Relaxed crystal structures

ZrGe2O6 (Pbcn), relaxed in r2SCAN:
{"group": "Pbcn", "cell": {"a": 13.731, "b": 5.257, "c": 4.971}, "sites": [["Zr", "4c", 0, 0.2178, 0.25], ["Ge", "8d", 0.1707, 0.3364, 0.8274], ["O", "8d", 0.091, 0.4305, 0.5337], ["O", "8d", 0.0842, 0.0897, 0.9322], ["O", "8d", 0.2603, 0.1279, 0.6646]]}

LaZrSbO6 (P312), no spin, relaxed in r2SCAN:
{"group": "P312", "cell": {"a": 10.822, "c": 5.159}, "sites": [["La", "1a", 0, 0, 0], ["La", "3j", 0.4937, 0.5063, 0], ["Zr", "1d", "1/3", "2/3", 0.5], ["Zr", "3k", 0.1664, 0.8336, 0.5], ["Sb", "1f", "2/3", "1/3", 0.5], ["Sb", "3k", 0.8318, 0.1682, 0.5], ["O", "6l", 0.1906, 0.0126, 0.283], ["O", "6l", 0.6846, 0.0101, 0.2887], ["O", "6l", 0.1858, 0.4964, 0.2736], ["O", "6l", 0.6823, 0.4964, 0.2901]]}

ZrGe2O6 (C2/c), relaxed in r2SCAN:
{"group": "C2/c", "cell": {"a": 10.251, "b": 9.367, "c": 5.676, "beta": 109.46}, "sites": [["Zr", "4e", 0, 0.1093, 0.25], ["Ge", "8f", 0.2011, 0.4186, 0.2513], ["O", "8f", 0.116, 0.0613, 0.6295], ["O", "8f", 0.1453, 0.2425, 0.2306], ["O", "8f", 0.1328, 0.492, 0.9538]]}

ZrGe2O6 (P-31m), relaxed in HSEsol:
{"group": "P-31m", "cell": {"a": 4.831, "c": 4.538}, "sites": [["Zr", "1a", 0, 0, 0], ["Ge", "2d", "1/3", "2/3", 0.5], ["O", "6k", 0.3524, 0, 0.2737]]}
